Relaxed structures from a DFT study of Pb on Si's site at the 30° Shockley partial in Si (Fd-3m)

They can include metastable forms and reference structures, such as a clean host or a free molecule. Learned potentials proposed many of the starting structures, and made any amorphous part.

The defect in the dipole's cell (PbSi575), relaxed in r2SCAN:
576
Lattice="20.5541 -18.8822 0.9265 19.5229 18.8822 -0.7957 0 0 15.3992" pbc="T T T"
Si 11.993 9.03 -0.323
Si 27.567 9.827 -0.262
Si 16.502 5.884 -0.153
Si 25.384 6.67 -0.174
Si 25.363 9.019 -0.183
Si 14.235 9.808 -0.205
Si 14.265 12.177 -0.183
Si 16.552 3.529 -0.087
Si 23.228 3.529 -0.073
Si 23.174 5.881 -0.125
Si 18.727 6.665 -0.124
Si 18.708 9.021 -0.139
Si 20.932 9.805 -0.133
Si 20.942 12.161 -0.104
Si 16.507 12.95 -0.115
Si 23.161 12.948 -0.13
Si 23.197 15.304 -0.063
Si 21.02 2.739 -0.049
Si 16.561 15.309 -0.04
Si 18.804 16.105 -0.015
Si 12.379 -0.41 0.139
Si 18.913 -0.399 0.079
Si 14.551 0.389 0.066
Si 21.118 0.385 0.058
Si 25.745 -2.747 0.244
Si 12.422 -2.777 0.266
Si 10.288 -6.033 0.437
Si 10.284 -3.725 0.437
Si 30.102 -3.519 0.385
Si 30.284 -5.879 0.486
Si 8.048 -6.724 0.558
Si 5.88 -2.773 0.673
Pb 32.568 -2.721 0.821
Si 5.952 -0.392 0.85
Si 3.788 0.409 0.943
Si 39.552 -0.409 1.072
Si 37.361 0.397 1.126
Si 4.064 2.763 1.164
Si 6.332 3.529 1.244
Si 32.844 -0.172 1.332
Si 6.376 5.893 1.318
Si 33.119 3.616 1.443
Si 33.135 5.954 1.486
Si 8.626 6.646 1.516
Si 28.7 6.723 1.614
Si 28.687 9.06 1.634
Si 10.876 9.843 1.573
Si 9.186 -0.623 1.717
Si 10.95 2.694 1.679
Si 30.892 2.922 1.667
Si 13.137 5.879 1.677
Si 26.506 5.897 1.739
Si 15.36 9.025 1.735
Si 13.174 3.516 1.759
Si 26.55 3.544 1.789
Si 19.844 5.878 1.809
Si 15.369 6.664 1.755
Si 22.061 6.662 1.8
Si 22.039 9.015 1.788
Si 17.592 9.806 1.783
Si 24.255 9.798 1.752
Si 24.256 12.147 1.777
Si 17.611 12.166 1.814
Si 19.84 12.952 1.831
Si 28.837 -0.375 1.936
Si 24.477 0.389 1.936
Si 17.681 2.741 1.86
Si 24.352 2.744 1.851
Si 19.898 3.524 1.866
Si 19.892 15.309 1.903
Si 22.117 16.106 1.885
Si 15.596 -0.4 2.04
Si 22.272 -0.401 1.974
Si 11.246 0.369 2.036
Si 17.802 0.39 2.001
Si 17.962 -16.113 2.101
Si 20.189 -15.32 2.082
Si 20.173 -3.536 2.11
Si 15.723 -2.753 2.127
Si 22.388 -2.754 2.114
Si 20.239 -12.961 2.153
Si 15.824 -12.151 2.209
Si 22.469 -12.18 2.168
Si 15.822 -9.803 2.232
Si 22.484 -9.82 2.196
Si 18.038 -9.023 2.193
Si 24.715 -9.043 2.241
Si 18.014 -6.671 2.179
Si 24.703 -6.68 2.219
Si 13.57 -5.904 2.243
Si 20.231 -5.89 2.168
Si 13.526 -3.551 2.192
Si 26.865 -3.525 2.228
Si 26.933 -5.891 2.294
Si 9.17 -2.882 2.328
Si 29.08 -2.708 2.301
Si 30.867 0.676 2.286
Si 29.199 -9.854 2.398
Si 11.387 -9.061 2.352
Si 11.374 -6.724 2.373
Si 31.448 -6.654 2.456
Si 6.943 -5.955 2.502
Si 6.963 -3.617 2.547
Si 33.716 -5.941 2.684
Si 7.257 0.366 2.698
Si 33.854 -3.607 2.904
Si 36.067 -2.776 2.853
Si 2.718 -0.407 2.862
Si 0.528 0.398 2.916
Si 36.297 -0.412 3.052
Si 34.152 0.439 3.178
Si 7.477 2.706 3.151
Si 34.211 2.807 3.334
Si 32.028 6.725 3.431
Si 9.747 3.433 3.535
Si 9.753 5.823 3.475
Si 11.994 9.027 3.529
Si 29.785 3.745 3.563
Si 29.783 6.048 3.558
Si 11.988 6.647 3.575
Si 27.582 9.813 3.588
Si 14.318 2.735 3.725
Si 27.655 2.773 3.716
Si 16.497 5.879 3.697
Si 23.184 5.881 3.722
Si 18.723 6.662 3.726
Si 25.394 6.674 3.673
Si 18.709 9.019 3.71
Si 25.369 9.023 3.666
Si 14.24 9.788 3.659
Si 20.933 9.805 3.716
Si 14.266 12.149 3.689
Si 20.949 12.163 3.744
Si 16.503 12.947 3.745
Si 23.17 12.95 3.718
Si 27.698 0.402 3.834
Si 21.028 2.74 3.799
Si 16.545 3.522 3.764
Si 23.236 3.527 3.774
Si 16.589 15.308 3.843
Si 23.22 15.308 3.781
Si 18.956 -0.397 3.916
Si 25.523 -0.397 3.91
Si 14.438 0.386 3.947
Si 21.16 0.388 3.896
Si 18.817 16.105 3.856
Si 21.276 -16.115 3.999
Si 23.518 -15.322 4.023
Si 19.053 -2.75 4.025
Si 12.225 -0.428 4.046
Si 16.896 -15.296 4.053
Si 23.575 -12.962 4.096
Si 16.924 -12.944 4.116
Si 19.142 -12.164 4.087
Si 19.147 -9.81 4.115
Si 21.369 -9.031 4.118
Si 21.347 -6.676 4.102
Si 16.901 -5.89 4.105
Si 23.571 -5.898 4.129
Si 16.845 -3.538 4.051
Si 23.506 -3.542 4.068
Si 12.415 -2.773 4.122
Si 25.719 -2.746 4.111
Si 25.818 -12.187 4.16
Si 12.508 -9.827 4.249
Si 25.843 -9.82 4.18
Si 14.713 -9.025 4.167
Si 14.692 -6.677 4.157
Si 28.09 -6.659 4.244
Si 28.083 -9.039 4.295
Si 10.244 -5.913 4.294
Si 30.33 -5.841 4.344
Si 10.225 -3.552 4.3
Si 30.35 -3.454 4.27
Si 8.046 -6.724 4.409
Si 5.921 -2.791 4.514
Si 6.133 -0.429 4.637
Si 32.636 -2.732 4.698
Si 3.926 0.392 4.747
Si 30.933 0.632 4.732
Si 32.984 -0.392 5.038
Si 39.5 -0.407 4.966
Si 37.309 0.399 5.032
Si 4.084 2.756 5.003
Si 6.347 3.52 5.076
Si 6.386 5.889 5.158
Si 33.133 3.635 5.273
Si 33.139 5.968 5.336
Si 30.933 2.883 5.385
Si 8.631 6.647 5.36
Si 10.876 9.841 5.425
Si 10.922 2.68 5.543
Si 13.128 5.866 5.53
Si 28.693 6.735 5.519
Si 28.685 9.068 5.513
Si 13.158 3.499 5.613
Si 26.542 3.548 5.641
Si 26.5 5.901 5.597
Si 15.366 6.647 5.611
Si 22.064 6.661 5.646
Si 15.364 9.006 5.59
Si 22.04 9.013 5.635
Si 17.594 9.798 5.634
Si 24.255 9.796 5.601
Si 24.253 12.144 5.63
Si 28.985 -0.353 5.69
Si 17.686 2.741 5.705
Si 24.345 2.746 5.71
Si 19.901 3.525 5.712
Si 19.847 5.878 5.656
Si 17.618 12.158 5.662
Si 19.848 12.948 5.679
Si 22.138 16.107 5.73
Si 15.631 -0.401 5.844
Si 17.827 0.39 5.82
Si 24.443 0.392 5.83
Si 19.916 15.306 5.755
Si 20.186 -15.316 5.94
Si 22.246 -0.402 5.853
Si 17.959 -16.112 5.962
Si 20.237 -12.958 6.006
Si 22.467 -12.172 6.021
Si 22.487 -9.813 6.046
Si 18.038 -9.022 6.045
Si 18.011 -6.671 6.034
Si 20.227 -5.891 6.021
Si 13.531 -3.555 6.04
Si 20.166 -3.537 5.965
Si 15.727 -2.754 5.968
Si 22.378 -2.754 5.971
Si 11.089 0.349 5.986
Si 15.828 -12.147 6.055
Si 15.823 -9.801 6.083
Si 24.721 -9.033 6.093
Si 24.713 -6.67 6.067
Si 13.574 -5.906 6.086
Si 26.948 -5.878 6.14
Si 26.915 -3.51 6.055
Si 29.156 -2.689 6.118
Si 29.202 -9.852 6.246
Si 11.387 -9.063 6.178
Si 11.378 -6.727 6.174
Si 31.448 -6.657 6.311
Si 9.146 -2.872 6.306
Si 6.938 -5.958 6.356
Si 6.947 -3.621 6.425
Si 33.695 -5.902 6.518
Si 33.735 -3.53 6.623
Si 36.002 -2.764 6.682
Si 2.784 -0.405 6.661
Si 0.592 0.399 6.728
Si 7.092 0.395 6.652
Si 36.155 -0.399 6.94
Si 9.142 -0.62 6.962
Si 7.449 2.725 7.021
Si 33.945 0.425 7.053
Si 34.16 2.788 7.175
Si 9.746 5.83 7.328
Si 32.027 6.727 7.282
Si 9.733 3.442 7.391
Si 29.851 3.553 7.39
Si 29.829 5.913 7.395
Si 11.985 6.647 7.425
Si 11.995 9.026 7.376
Si 27.565 9.83 7.441
Si 16.506 5.874 7.546
Si 25.382 6.671 7.526
Si 25.363 9.02 7.517
Si 14.237 9.802 7.494
Si 14.263 12.171 7.515
Si 27.848 0.42 7.631
Si 14.331 2.734 7.572
Si 27.662 2.766 7.558
Si 16.554 3.522 7.612
Si 23.226 3.53 7.626
Si 23.173 5.882 7.575
Si 18.729 6.661 7.575
Si 18.713 9.017 7.561
Si 20.935 9.802 7.566
Si 20.947 12.158 7.596
Si 23.165 12.947 7.57
Si 16.505 12.95 7.584
Si 23.21 15.303 7.636
Si 25.635 -0.395 7.728
Si 21.019 2.74 7.651
Si 16.568 15.311 7.66
Si 18.811 16.105 7.685
Si 21.293 -16.114 7.843
Si 12.379 -0.411 7.839
Si 18.912 -0.399 7.778
Si 14.551 0.388 7.765
Si 21.116 0.387 7.757
Si 16.863 -15.315 7.905
Si 23.532 -15.323 7.863
Si 23.582 -12.963 7.939
Si 19.132 -12.173 7.939
Si 16.833 -3.537 7.903
Si 23.527 -3.536 7.907
Si 19.038 -2.751 7.876
Si 25.755 -2.746 7.943
Si 16.909 -12.957 7.967
Si 25.825 -12.193 8.004
Si 19.145 -9.815 7.965
Si 25.845 -9.823 8.027
Si 14.706 -9.03 8.018
Si 21.369 -9.032 7.968
Si 14.68 -6.681 8.01
Si 21.352 -6.675 7.95
Si 16.89 -5.89 7.957
Si 23.578 -5.894 7.975
Si 12.421 -2.777 7.965
Si 12.491 -9.811 8.101
Si 28.084 -9.04 8.143
Si 28.088 -6.659 8.095
Si 10.287 -6.032 8.137
Si 10.284 -3.724 8.137
Si 30.329 -3.443 8.13
Si 30.324 -5.835 8.194
Si 8.048 -6.722 8.259
Si 5.888 -2.772 8.372
Si 32.6 -2.715 8.525
Si 5.955 -0.391 8.55
Si 3.792 0.41 8.643
Si 39.554 -0.408 8.771
Si 37.362 0.397 8.825
Si 4.066 2.765 8.864
Si 6.334 3.531 8.943
Si 32.823 -0.375 8.992
Si 6.377 5.895 9.017
Si 33.115 3.611 9.141
Si 33.132 5.95 9.185
Si 8.627 6.647 9.214
Si 28.699 6.721 9.316
Si 28.687 9.059 9.336
Si 10.877 9.838 9.272
Si 9.187 -0.624 9.417
Si 10.95 2.693 9.378
Si 30.907 2.876 9.359
Si 13.137 5.876 9.376
Si 26.505 5.897 9.439
Si 15.366 9.011 9.425
Si 13.174 3.514 9.459
Si 26.548 3.544 9.487
Si 19.845 5.877 9.51
Si 15.372 6.654 9.451
Si 22.061 6.662 9.501
Si 22.04 9.014 9.489
Si 17.594 9.803 9.48
Si 24.255 9.798 9.453
Si 24.257 12.147 9.478
Si 17.614 12.163 9.509
Si 19.844 12.95 9.527
Si 28.83 -0.378 9.64
Si 24.474 0.391 9.633
Si 17.681 2.74 9.562
Si 24.35 2.744 9.55
Si 19.898 3.523 9.566
Si 19.907 15.307 9.594
Si 22.128 16.106 9.58
Si 15.595 -0.4 9.74
Si 22.268 -0.401 9.671
Si 11.247 0.368 9.736
Si 17.801 0.388 9.702
Si 17.965 -16.115 9.8
Si 20.191 -15.319 9.781
Si 20.167 -3.537 9.806
Si 15.722 -2.753 9.827
Si 22.381 -2.754 9.805
Si 20.24 -12.962 9.852
Si 15.821 -12.156 9.908
Si 22.469 -12.179 9.867
Si 15.82 -9.807 9.932
Si 22.485 -9.82 9.895
Si 18.036 -9.026 9.892
Si 24.717 -9.041 9.94
Si 18.012 -6.673 9.878
Si 24.705 -6.679 9.916
Si 13.569 -5.904 9.944
Si 20.228 -5.891 9.866
Si 13.524 -3.551 9.893
Si 26.896 -3.528 9.909
Si 26.936 -5.891 9.992
Si 9.172 -2.882 10.03
Si 29.123 -2.707 9.986
Si 30.89 0.614 9.967
Si 29.201 -9.852 10.096
Si 11.385 -9.058 10.053
Si 11.373 -6.722 10.074
Si 31.452 -6.661 10.152
Si 6.944 -5.954 10.203
Si 6.965 -3.616 10.25
Si 33.703 -5.91 10.354
Si 33.748 -3.541 10.41
Si 7.258 0.366 10.399
Si 36.02 -2.774 10.516
Si 2.72 -0.407 10.56
Si 0.529 0.399 10.614
Si 36.29 -0.418 10.744
Si 34.124 0.382 10.844
Si 7.478 2.706 10.851
Si 34.199 2.766 11.015
Si 32.025 6.724 11.127
Si 9.748 3.432 11.234
Si 9.752 5.822 11.173
Si 29.787 6.026 11.25
Si 11.993 9.025 11.225
Si 29.792 3.716 11.251
Si 11.988 6.645 11.273
Si 14.241 9.786 11.333
Si 27.581 9.813 11.288
Si 14.268 12.145 11.348
Si 14.318 2.736 11.426
Si 27.652 2.77 11.413
Si 16.496 5.879 11.398
Si 23.183 5.88 11.423
Si 18.722 6.662 11.426
Si 25.393 6.673 11.373
Si 18.709 9.02 11.41
Si 25.369 9.023 11.367
Si 20.932 9.805 11.416
Si 20.949 12.162 11.443
Si 16.503 12.948 11.435
Si 23.17 12.95 11.418
Si 27.689 0.402 11.532
Si 21.027 2.74 11.499
Si 16.544 3.523 11.465
Si 23.235 3.527 11.474
Si 16.585 15.311 11.5
Si 23.22 15.308 11.481
Si 18.815 16.104 11.528
Si 18.955 -0.398 11.617
Si 25.516 -0.399 11.606
Si 14.438 0.386 11.647
Si 21.159 0.387 11.595
Si 21.277 -16.116 11.698
Si 16.883 -15.314 11.749
Si 23.519 -15.322 11.722
Si 23.5 -3.546 11.75
Si 19.052 -2.751 11.724
Si 12.226 -0.428 11.746
Si 16.916 -12.957 11.814
Si 23.575 -12.963 11.795
Si 19.136 -12.173 11.786
Si 19.142 -9.816 11.814
Si 21.365 -9.036 11.816
Si 21.343 -6.68 11.799
Si 16.9 -5.891 11.804
Si 23.567 -5.902 11.824
Si 16.845 -3.539 11.751
Si 12.415 -2.773 11.824
Si 25.711 -2.75 11.781
Si 25.817 -12.189 11.859
Si 12.506 -9.828 11.946
Si 25.841 -9.823 11.879
Si 14.712 -9.027 11.866
Si 14.691 -6.678 11.856
Si 28.086 -6.664 11.942
Si 28.081 -9.044 11.993
Si 10.244 -5.912 11.995
Si 30.326 -5.848 12.036
Si 10.225 -3.552 12.002
Si 30.339 -3.461 11.972
Si 8.046 -6.723 12.11
Si 5.921 -2.791 12.216
Si 32.633 -2.734 12.312
Si 6.133 -0.429 12.337
Si 3.925 0.391 12.446
Si 30.932 0.605 12.423
Si 32.984 -0.407 12.743
Si 39.495 -0.409 12.658
Si 37.302 0.396 12.728
Si 4.083 2.754 12.703
Si 6.346 3.518 12.776
Si 6.383 5.886 12.858
Si 33.13 3.625 12.954
Si 33.136 5.96 13.026
Si 30.934 2.861 13.082
Si 8.63 6.643 13.059
Si 10.874 9.838 13.122
Si 10.922 2.681 13.243
Si 13.127 5.868 13.23
Si 28.695 6.727 13.209
Si 28.687 9.062 13.207
Si 13.158 3.501 13.314
Si 26.542 3.546 13.339
Si 26.5 5.899 13.296
Si 15.363 6.657 13.307
Si 22.063 6.662 13.346
Si 15.358 9.019 13.281
Si 22.038 9.014 13.336
Si 17.591 9.802 13.331
Si 24.253 9.796 13.301
Si 24.251 12.144 13.331
Si 28.971 -0.359 13.385
Si 17.685 2.743 13.407
Si 24.345 2.744 13.409
Si 19.901 3.525 13.413
Si 19.846 5.879 13.356
Si 17.615 12.162 13.357
Si 19.844 12.95 13.376
Si 19.9 15.308 13.444
Si 22.127 16.106 13.426
Si 15.631 -0.4 13.544
Si 17.827 0.391 13.522
Si 24.441 0.39 13.53
Si 20.184 -15.319 13.637
Si 22.245 -0.403 13.552
Si 17.957 -16.116 13.658
Si 20.234 -12.962 13.705
Si 22.463 -12.177 13.719
Si 22.481 -9.818 13.745
Si 18.037 -9.024 13.744
Si 18.011 -6.672 13.732
Si 20.227 -5.892 13.719
Si 13.533 -3.555 13.741
Si 20.169 -3.538 13.662
Si 26.861 -3.525 13.731
Si 15.729 -2.754 13.668
Si 22.383 -2.756 13.664
Si 11.088 0.349 13.686
Si 15.825 -12.152 13.752
Si 15.821 -9.804 13.781
Si 24.714 -9.041 13.791
Si 24.703 -6.679 13.764
Si 13.575 -5.907 13.786
Si 26.934 -5.892 13.835
Si 29.075 -2.703 13.775
Si 29.199 -9.857 13.945
Si 11.387 -9.065 13.877
Si 11.378 -6.729 13.874
Si 31.443 -6.661 14.002
Si 9.144 -2.872 14.007
Si 6.936 -5.958 14.057
Si 6.945 -3.621 14.127
Si 33.831 -3.609 14.127
Si 33.71 -5.949 14.184
Si 36.036 -2.769 14.349
Si 2.779 -0.406 14.358
Si 0.586 0.396 14.424
Si 7.091 0.395 14.352
Si 36.152 -0.4 14.638
Si 9.141 -0.62 14.662
Si 33.956 0.461 14.742
Si 7.448 2.725 14.721
Si 34.17 2.815 14.861
Si 9.745 5.83 15.028
Si 32.03 6.721 14.977
Si 9.732 3.442 15.091
Si 29.847 3.557 15.082
Si 29.829 5.915 15.089
Si 11.984 6.65 15.125
Si 27.847 0.419 15.33
Si 14.331 2.736 15.272
Si 27.661 2.766 15.257
Si 25.634 -0.397 15.427
Si 21.287 -16.118 15.542
Si 16.872 -15.303 15.601
Si 23.527 -15.328 15.563
Si 23.576 -12.971 15.639
Si 19.135 -12.168 15.638
Si 21.352 -6.675 15.65
Si 16.837 -3.537 15.603
Si 23.522 -3.537 15.607
Si 19.045 -2.752 15.576
Si 16.913 -12.948 15.666
Si 25.817 -12.204 15.703
Si 19.146 -9.812 15.665
Si 25.831 -9.84 15.726
Si 14.707 -9.03 15.717
Si 21.369 -9.031 15.668
Si 14.681 -6.681 15.709
Si 16.891 -5.89 15.656
Si 23.577 -5.895 15.676
Si 12.493 -9.815 15.798
Si 28.066 -9.066 15.843
Si 28.059 -6.695 15.793
